Relaxed point defects in PaNO (Pnma)

Each is one defect in a periodic cell, named by the atoms that it adds and removes. Nearby atoms may have rearranged, and its site needn't be the most stable one. Unless it was free, the lattice is the bulk crystal's, which may come from another functional.

C in place of one N atom (CN23O24Pa24, charge +3), loosely relaxed in HSE06:
72
Lattice="7.6227 -3.8217 -5.4164 7.6227 -3.8217 5.4164 -7.6227 -7.6435 0" pbc="T T T"
Pa 6.656 -6.725 -4.139
Pa 2.855 -6.693 -3.997
Pa -1.131 -10.68 -3.902
Pa 2.891 -10.475 -3.944
N 4.771 -10.522 -2.78
O -0.996 -8.616 -2.79
O 6.714 -8.616 -2.765
N 4.767 -6.731 -2.776
O 0.878 -10.549 -2.674
N 2.813 -8.633 -2.686
O 0.88 -6.729 -2.676
O 6.651 -4.86 -2.669
N 4.704 -2.921 -2.662
N 2.832 -12.405 -2.647
O 8.524 -6.675 -2.649
N 2.779 -4.815 -2.642
Pa 4.708 -12.457 -1.495
Pa -2.884 -8.569 -1.403
Pa 4.795 -8.613 -1.443
Pa 4.709 -4.811 -1.373
Pa 0.953 -8.618 -1.283
Pa 8.583 -8.557 -1.275
Pa 0.965 -4.796 -1.277
Pa 8.566 -4.772 -1.245
O 4.929 -10.717 -0.065
N -0.993 -8.595 -0.062
O 4.709 -6.686 -0.07
N -0.975 -4.798 -0.064
C 8.151 -13.91 0.013
N 7.22 -12.983 -0.014
O 2.89 -12.409 0.04
N 8.569 -10.477 0.017
O 2.989 -8.69 0
N 6.621 -8.579 -0.033
O -2.902 -6.685 -0.047
N 1.023 -6.728 0.019
O 12.35 -6.632 0
O -4.729 -4.797 0.002
N 6.599 -4.737 -0.014
N 0.992 -2.873 0.038
O 4.643 -2.79 -0.004
N 0.984 -10.506 0.062
O 10.533 -8.581 0.07
O -4.881 -8.435 0.062
N 8.597 -6.663 0.067
O 2.905 -4.773 0.07
Pa -0.952 -6.689 1.246
Pa -0.956 -10.488 1.283
Pa 6.702 -10.436 1.343
Pa 6.657 -6.66 1.281
Pa 2.88 -10.535 1.403
Pa 2.909 -6.652 1.375
Pa 10.44 -6.698 1.444
Pa 2.822 -2.852 1.435
N 4.811 -10.48 2.648
N 4.839 -6.645 2.643
O 6.739 -8.599 2.652
O -0.895 -8.542 2.695
N 2.914 -8.542 2.66
O 0.967 -6.609 2.676
O 6.739 -4.728 2.683
N 4.798 -2.827 2.679
N 2.813 -12.43 2.766
O 0.976 -10.478 2.767
O 8.512 -6.674 2.77
N 2.851 -4.735 2.777
Pa 1.128 -8.431 3.905
Pa 4.8 -8.58 3.974
Pa 4.764 -4.767 3.998
Pa 8.548 -4.83 4.092
O 4.713 -6.697 5.347
N 6.656 -4.799 5.4

C in place of one N atom (CN23O24Pa24, charge +2, atomic moments summing to 0.7 μB), loosely relaxed in HSE06:
72
Lattice="7.6227 -3.8217 -5.4164 7.6227 -3.8217 5.4164 -7.6227 -7.6435 0" pbc="T T T"
Pa 6.645 -6.718 -4.145
Pa 2.824 -10.459 -3.98
Pa 2.844 -6.69 -4.001
Pa -1.109 -10.664 -3.939
N 4.746 -10.512 -2.792
O -0.991 -8.611 -2.831
O 6.701 -8.618 -2.771
N 4.759 -6.728 -2.781
N 2.819 -12.421 -2.651
N 2.784 -8.615 -2.695
O 0.869 -6.708 -2.668
O 6.65 -4.855 -2.686
N 4.707 -2.913 -2.675
O 0.866 -10.556 -2.615
O 8.508 -6.682 -2.645
N 2.775 -4.805 -2.641
Pa 4.721 -12.464 -1.506
Pa 4.779 -8.618 -1.46
Pa -2.894 -8.569 -1.416
Pa 4.708 -4.803 -1.383
Pa 0.945 -8.614 -1.289
Pa 8.57 -8.564 -1.279
Pa 0.956 -4.782 -1.276
Pa 8.566 -4.771 -1.249
N 7.188 -13.11 -0.14
O 4.931 -10.72 -0.078
N -1.003 -8.593 -0.092
O -2.918 -6.686 -0.069
O 4.696 -6.683 -0.076
N -0.987 -4.795 -0.071
O 2.884 -12.399 0.037
N 8.549 -10.491 0.024
O 2.982 -8.69 -0.009
N 6.611 -8.573 -0.045
N 1.015 -6.722 0.024
O 12.298 -6.648 -0.003
O -4.687 -4.755 -0.01
N 6.593 -4.739 -0.024
N 0.977 -2.869 0.049
O 4.642 -2.796 -0.013
C 8.269 -13.968 0.059
N 0.974 -10.5 0.07
O 10.509 -8.595 0.069
O -4.871 -8.461 0.054
N 8.592 -6.665 0.069
O 2.896 -4.767 0.067
Pa -0.975 -6.687 1.242
Pa -0.962 -10.486 1.274
Pa 6.698 -10.44 1.337
Pa 6.651 -6.656 1.278
Pa 2.869 -10.533 1.397
Pa 2.892 -6.651 1.378
Pa 10.435 -6.689 1.444
Pa 2.812 -2.845 1.432
N 4.81 -10.476 2.636
O 6.734 -8.588 2.642
O -0.912 -8.525 2.64
N 4.824 -6.645 2.636
O 0.957 -10.473 2.742
N 2.9 -8.548 2.659
O 0.953 -6.616 2.688
O 6.724 -4.726 2.675
N 4.797 -2.827 2.672
N 2.813 -12.412 2.759
O 8.505 -6.66 2.776
N 2.838 -4.736 2.776
Pa 1.11 -8.46 3.932
Pa 4.79 -8.577 3.97
Pa 4.753 -4.765 4
Pa 8.526 -4.786 4.106
O 4.711 -6.684 5.342
N 6.624 -4.808 5.395

C in place of one N atom (CN23O24Pa24, charge +1), loosely relaxed in HSE06:
72
Lattice="7.6227 -3.8217 -5.4164 7.6227 -3.8217 5.4164 -7.6227 -7.6435 0" pbc="T T T"
Pa 6.641 -6.704 -4.135
Pa -1.06 -10.636 -3.974
Pa 2.768 -10.457 -4.016
Pa 2.833 -6.685 -3.985
O -0.968 -8.593 -2.912
N 4.738 -10.501 -2.789
O 6.698 -8.616 -2.761
N 4.755 -6.721 -2.77
N 2.77 -8.592 -2.686
O 6.66 -4.837 -2.689
N 4.727 -2.9 -2.687
N 2.815 -12.431 -2.644
O 0.868 -10.555 -2.581
O 0.863 -6.673 -2.64
O 8.502 -6.686 -2.632
N 2.783 -4.789 -2.629
Pa 4.74 -12.47 -1.515
Pa 4.769 -8.618 -1.465
Pa -2.896 -8.569 -1.421
Pa 4.72 -4.789 -1.385
Pa 0.949 -8.601 -1.29
Pa 8.564 -8.568 -1.274
Pa 0.961 -4.762 -1.26
Pa 8.577 -4.767 -1.248
N 7.164 -13.497 -0.442
O 4.94 -10.715 -0.079
N -1.003 -8.584 -0.126
O -2.927 -6.682 -0.076
O 4.691 -6.671 -0.067
N -0.992 -4.787 -0.062
O 2.883 -12.383 0.045
N 8.509 -10.528 0.049
O 2.983 -8.681 0.002
N 6.609 -8.554 -0.038
N 1.014 -6.71 0.046
O 12.252 -6.654 -0.003
O -4.664 -4.726 0.002
N 6.603 -4.737 -0.019
O 4.665 -2.809 -0.022
C 8.394 -14.069 0.075
N 0.973 -10.485 0.066
O 10.483 -8.614 0.079
O -4.822 -8.515 0.051
N 8.597 -6.663 0.077
O 2.897 -4.758 0.078
N 0.975 -2.865 0.065
Pa -0.989 -6.679 1.247
Pa -0.954 -10.478 1.275
Pa 6.65 -6.637 1.283
Pa 2.863 -10.522 1.404
Pa 6.677 -10.394 1.358
Pa 10.441 -6.678 1.449
Pa 2.88 -6.648 1.402
Pa 2.815 -2.838 1.434
N 4.816 -10.456 2.642
O -0.923 -8.505 2.596
N 4.816 -6.632 2.645
O 0.977 -10.475 2.695
O 6.731 -8.553 2.657
N 2.889 -8.545 2.683
O 0.944 -6.623 2.72
O 6.716 -4.717 2.678
N 4.789 -2.825 2.656
N 2.83 -12.4 2.761
O 8.508 -6.642 2.786
N 2.829 -4.734 2.793
Pa 4.778 -8.564 3.986
Pa 1.096 -8.496 3.989
Pa 4.755 -4.754 4.013
Pa 8.525 -4.749 4.125
O 4.7 -6.675 5.352
N 6.601 -4.84 5.413

C in place of one N atom (CN23O24Pa24, atomic moments summing to 0.8 μB), relaxed in HSE06:
72
Lattice="7.6227 -3.8217 -5.4164 7.6227 -3.8217 5.4164 -7.6227 -7.6435 0" pbc="T T T"
O 2.932 -8.569 -5.353
C 1.023 -10.507 -5.325
Pa -0.979 -10.506 -4.09
Pa 6.669 -6.683 -4.149
Pa 2.861 -10.508 -3.97
Pa 2.856 -6.688 -3.99
N 4.782 -10.505 -2.803
O -0.911 -8.594 -2.773
O 6.72 -8.598 -2.787
N 4.804 -6.69 -2.785
O 6.716 -4.779 -2.773
N 4.798 -2.869 -2.773
N 2.825 -12.419 -2.634
O 0.892 -10.507 -2.601
N 2.823 -8.595 -2.636
O 0.9 -6.693 -2.648
O 8.525 -6.684 -2.645
N 2.824 -4.782 -2.641
Pa 4.775 -12.426 -1.43
Pa -2.857 -8.592 -1.425
Pa 4.771 -8.593 -1.44
Pa 4.77 -4.781 -1.428
Pa 0.961 -8.599 -1.275
Pa 8.584 -8.586 -1.282
Pa 0.96 -4.788 -1.282
Pa 8.585 -4.773 -1.273
N 6.639 -12.428 -0.081
O 4.719 -10.51 -0.084
N -0.989 -8.596 -0.072
N 6.632 -8.593 -0.081
O -2.904 -6.683 -0.084
O 4.714 -6.686 -0.076
O 12.329 -6.687 -0.064
N -0.987 -4.776 -0.08
N 6.639 -4.781 -0.073
O 4.723 -2.876 -0.069
O 2.912 -12.418 0.07
N 0.993 -10.507 0.082
N 8.611 -10.491 0.06
O -4.685 -8.62 0.068
O 2.915 -8.597 0.066
O 10.537 -8.597 0.066
N 0.991 -6.687 0.063
N 8.617 -6.687 0.066
O 2.915 -4.78 0.065
N 0.994 -2.878 0.063
Pa -0.95 -10.508 1.278
Pa 6.662 -10.51 1.265
Pa -0.96 -6.682 1.26
Pa 6.663 -6.689 1.268
Pa 2.85 -10.507 1.433
Pa 2.862 -6.68 1.426
Pa 10.479 -6.693 1.423
Pa 2.859 -2.863 1.429
N 4.797 -10.506 2.627
O -0.903 -8.578 2.631
O 6.723 -8.601 2.628
N 4.806 -6.684 2.63
O 6.726 -4.783 2.629
N 4.81 -2.86 2.64
N 2.827 -12.428 2.772
O 0.894 -10.503 2.774
N 2.829 -8.582 2.767
O 0.906 -6.671 2.763
O 8.528 -6.701 2.766
N 2.83 -4.769 2.775
Pa 4.771 -8.593 3.976
Pa 4.781 -4.771 3.982
Pa 0.97 -8.552 4.115
Pa 8.597 -4.816 4.118
O 4.732 -6.672 5.341
N 6.647 -4.758 5.335

C in place of one N atom (CN23O24Pa24, charge -1), relaxed in HSE06:
72
Lattice="7.6227 -3.8217 -5.4164 7.6227 -3.8217 5.4164 -7.6227 -7.6435 0" pbc="T T T"
C 0.988 -10.508 -5.355
O 2.938 -8.572 -5.349
Pa -0.952 -10.508 -4.144
Pa 6.668 -6.682 -4.149
Pa 2.846 -10.508 -3.998
Pa 2.853 -6.689 -3.987
N 4.81 -10.503 -2.784
O -0.899 -8.589 -2.776
O 6.727 -8.596 -2.785
N 4.803 -6.686 -2.784
O 6.726 -4.787 -2.773
N 4.798 -2.872 -2.777
N 2.825 -12.431 -2.632
O 0.901 -10.509 -2.606
N 2.822 -8.584 -2.632
O 0.9 -6.683 -2.635
O 8.529 -6.692 -2.634
N 2.824 -4.777 -2.635
Pa 4.773 -12.416 -1.435
Pa -2.85 -8.598 -1.437
Pa 4.769 -8.596 -1.441
Pa 4.777 -4.778 -1.437
Pa 0.961 -8.6 -1.28
Pa 8.585 -8.6 -1.276
Pa 0.962 -4.774 -1.275
Pa 8.588 -4.774 -1.28
N 6.605 -12.39 -0.075
O 4.701 -10.492 -0.077
N -0.987 -8.6 -0.074
N 6.635 -8.593 -0.08
O -2.899 -6.687 -0.082
O 4.716 -6.687 -0.074
O 12.328 -6.687 -0.079
N -0.987 -4.776 -0.079
N 6.642 -4.783 -0.074
O 4.728 -2.881 -0.075
O 2.913 -12.417 0.07
N 0.994 -10.508 0.066
N 8.614 -10.498 0.077
O -4.675 -8.628 0.069
O 2.907 -8.59 0.067
O 10.538 -8.598 0.072
N 0.989 -6.683 0.072
N 8.62 -6.69 0.072
O 2.917 -4.781 0.07
N 0.997 -2.875 0.078
Pa -0.95 -10.511 1.272
Pa 6.664 -10.511 1.268
Pa -0.958 -6.687 1.273
Pa 6.671 -6.686 1.273
Pa 2.854 -10.507 1.432
Pa 2.855 -6.689 1.434
Pa 10.481 -6.685 1.434
Pa 2.86 -2.865 1.432
N 4.807 -10.506 2.631
O -0.903 -8.599 2.629
O 6.728 -8.593 2.631
N 4.807 -6.687 2.63
O 6.722 -4.776 2.631
N 4.806 -2.868 2.63
O 0.908 -10.508 2.736
N 2.841 -12.418 2.769
N 2.838 -8.594 2.768
O 0.903 -6.684 2.774
O 8.53 -6.69 2.774
N 2.826 -4.78 2.781
Pa 4.77 -8.598 3.979
Pa 4.779 -4.777 3.985
Pa 0.962 -8.61 4.145
Pa 8.589 -4.763 4.146
O 4.714 -6.687 5.34
N 6.613 -4.801 5.343
